Relaxed structures from a DFT study of the gas-phase protolysis CoCp2 + HCl → CoCpCl + CpH

They can include metastable forms and fragments. Learned potentials proposed many of the starting structures.

The products' complex (10 C, 1 Cl, 1 Co and 11 H atoms, doublet), relaxed in ωB97X-D3(BJ):
23
pbc="F F F"
Co -0.928 0.176 -0.562
C 0.565 -0.993 -1.553
H 0.927 -1.958 -1.204
C 1.076 0.293 -1.146
H 1.906 0.444 -0.458
C 0.357 1.307 -1.826
H 0.503 2.381 -1.726
C -0.677 0.66 -2.558
H -1.47 1.151 -3.12
C -0.512 -0.762 -2.423
H -1.173 -1.516 -2.851
C -0.819 -0.81 1.336
H -1.756 -1.364 1.246
C 0.488 -1.423 1.661
H 0.7 -2.492 1.585
C 1.347 -0.465 2.054
H 2.391 -0.615 2.34
C 0.666 0.878 2.042
H 0.568 1.272 3.071
C -0.713 0.561 1.508
H -1.562 1.238 1.614
Cl -3.094 0.388 -0.5
H 1.211 1.648 1.471
